Relaxed structures: Fm-3m NaF(100) on Fm-3m Rb2TeCl6(100)

5 cells of NaF(100) on 1 of Rb2TeCl6(100), with [031] along [011]; the film is strained by −0.2% and −0.2% in the plane and +0.3% along its normal. The learned potential PET-MAD placed the film on the substrate, for up to three pairs of terminations. DFT then relaxed up to 6 Å on each side of the interface, with the rest of the substrate held and the rest of the film rigid, and the same atoms of each slab alone.

The interface (24 Cl, 40 F, 40 Na, 8 Rb and 4 Te atoms), relaxed in r2SCAN+rVV10:
116
Lattice="7.1728 0 0 0 7.1728 0 0 0 53.76" pbc="T T F"
Cl 3.582 3.591 7.269
Rb 3.583 0.004 7.868
Te 3.588 3.587 9.865
Cl 1.797 1.772 9.965
Cl 5.373 1.769 9.965
Cl 1.802 5.398 9.969
Cl 5.374 5.399 9.966
Rb 0.004 3.582 12.448
Cl 3.589 3.584 12.402
Cl 0 7.171 12.487
Rb 3.587 7.17 12.535
Te 0 0 15.039
Cl 1.796 1.796 15.039
Cl 5.376 1.796 15.039
Cl 1.796 5.376 15.039
Cl 5.376 5.376 15.039
Cl 0 0 17.579
Rb 3.586 0 17.575
Rb 0 3.586 17.575
Cl 3.586 3.586 17.57
Cl 1.79 1.79 20.11
Cl 5.383 1.79 20.11
Te 3.586 3.586 20.11
Cl 1.79 5.383 20.11
Cl 5.383 5.383 20.11
Rb 0.009 3.598 22.62
Cl 3.606 3.578 22.648
Cl 0.003 0.03 22.702
Rb 3.612 0.013 22.715
Cl 1.821 1.825 25.15
Cl 1.821 5.371 25.116
Te 0.04 0.007 25.213
Cl 5.421 1.817 25.207
Cl 5.434 5.363 25.16
Rb 0.066 3.599 27.353
Cl 0.104 7.135 27.815
F 0.387 3.556 30.17
Na 6.857 1.335 30.397
F 4.734 2.133 30.424
Na 2.566 2.829 30.439
F 3.25 4.978 30.436
Na 1.114 5.762 30.393
Na 3.998 7.135 30.415
F 1.865 0.715 30.515
Na 5.391 4.279 30.503
F 6.113 6.375 30.567
Na 1.849 0.676 32.743
F 6.874 1.419 32.72
Na 4.714 2.104 32.722
F 2.559 2.847 32.724
Na 0.412 3.55 32.729
Na 3.286 4.994 32.724
F 1.129 5.686 32.722
F 3.999 7.138 32.748
F 5.44 4.25 32.751
Na 6.157 6.426 32.77
F 1.851 0.681 35.031
Na 6.87 1.4 35.026
F 4.722 2.112 35.027
Na 2.576 2.831 35.026
F 0.422 3.549 35.026
Na 5.438 4.26 35.032
F 3.292 4.984 35.029
Na 1.145 5.699 35.028
F 6.162 6.42 35.039
Na 4.003 7.136 35.036
Na 1.86 0.68 37.32
F 6.881 1.398 37.32
Na 4.729 2.115 37.32
F 2.577 2.832 37.32
Na 0.425 3.55 37.32
F 5.446 4.267 37.32
Na 3.294 4.984 37.32
F 1.142 5.702 37.32
Na 6.163 6.419 37.32
F 4.011 7.136 37.32
F 1.86 0.68 39.6
Na 6.881 1.398 39.6
F 4.729 2.115 39.6
Na 2.577 2.832 39.6
F 0.425 3.55 39.6
Na 5.446 4.267 39.6
F 3.294 4.984 39.6
Na 1.142 5.702 39.6
F 6.163 6.419 39.6
Na 4.011 7.136 39.6
Na 1.86 0.68 41.88
F 6.881 1.398 41.88
Na 4.729 2.115 41.88
F 2.577 2.832 41.88
Na 0.425 3.55 41.88
F 5.446 4.267 41.88
Na 3.294 4.984 41.88
F 1.142 5.702 41.88
Na 6.163 6.419 41.88
F 4.011 7.136 41.88
F 1.866 0.685 44.17
Na 6.887 1.401 44.176
F 4.735 2.119 44.17
Na 2.583 2.836 44.176
F 0.432 3.554 44.17
Na 5.452 4.271 44.176
F 3.301 4.989 44.17
Na 1.149 5.705 44.176
F 6.17 6.423 44.17
Na 4.018 7.14 44.176
Na 1.86 0.679 46.452
F 6.882 1.398 46.488
Na 4.729 2.114 46.452
F 2.578 2.832 46.488
Na 0.426 3.549 46.452
F 5.447 4.267 46.488
Na 3.295 4.983 46.452
F 1.144 5.702 46.488
Na 6.164 6.418 46.452
F 4.013 7.136 46.488

The strained slab of Fm-3m NaF(100) alone (40 F and 40 Na atoms), relaxed in r2SCAN+rVV10:
80
Lattice="7.1728 0 0 0 7.1728 0 0 0 30.24" pbc="T T F"
F 1.874 0.678 7.102
Na 6.895 1.395 7.117
F 4.743 2.112 7.101
Na 2.591 2.828 7.118
F 0.44 3.546 7.102
Na 5.46 4.263 7.118
F 3.308 4.981 7.102
Na 1.157 5.699 7.119
F 6.178 6.416 7.101
Na 4.025 7.134 7.117
Na 1.873 0.679 9.402
F 6.894 1.395 9.403
Na 4.742 2.113 9.4
F 2.591 2.831 9.405
Na 0.439 3.547 9.4
F 5.46 4.265 9.404
Na 3.308 4.983 9.4
F 1.156 5.7 9.405
Na 6.177 6.416 9.4
F 4.025 7.134 9.404
F 1.873 0.679 11.696
Na 6.892 1.395 11.695
F 4.742 2.113 11.696
Na 2.591 2.831 11.698
F 0.438 3.547 11.696
Na 5.459 4.264 11.697
F 3.308 4.982 11.697
Na 1.155 5.699 11.698
F 6.176 6.417 11.696
Na 4.025 7.133 11.695
Na 1.872 0.679 13.988
F 6.892 1.397 13.988
Na 4.741 2.114 13.988
F 2.589 2.831 13.988
Na 0.437 3.548 13.988
F 5.458 4.266 13.988
Na 3.306 4.983 13.988
F 1.154 5.7 13.988
Na 6.175 6.418 13.988
F 4.023 7.135 13.988
F 1.872 0.679 16.268
Na 6.892 1.397 16.268
F 4.741 2.114 16.268
Na 2.589 2.831 16.268
F 0.437 3.548 16.268
Na 5.458 4.266 16.268
F 3.306 4.983 16.268
Na 1.154 5.7 16.268
F 6.175 6.418 16.268
Na 4.023 7.135 16.268
Na 1.872 0.679 18.548
F 6.892 1.397 18.548
Na 4.741 2.114 18.548
F 2.589 2.831 18.548
Na 0.437 3.548 18.548
F 5.458 4.266 18.548
Na 3.306 4.983 18.548
F 1.154 5.7 18.548
Na 6.175 6.418 18.548
F 4.023 7.135 18.548
F 1.878 0.683 20.838
Na 6.899 1.4 20.844
F 4.747 2.118 20.838
Na 2.595 2.835 20.844
F 0.443 3.553 20.838
Na 5.464 4.269 20.844
F 3.313 4.987 20.838
Na 1.16 5.704 20.844
F 6.182 6.422 20.838
Na 4.029 7.138 20.844
Na 1.872 0.678 23.12
Na 4.741 2.113 23.12
Na 0.438 3.547 23.12
Na 3.307 4.982 23.12
Na 6.176 6.416 23.12
F 6.894 1.397 23.156
F 2.59 2.831 23.156
F 5.459 4.266 23.156
F 1.155 5.7 23.156
F 4.024 7.135 23.156
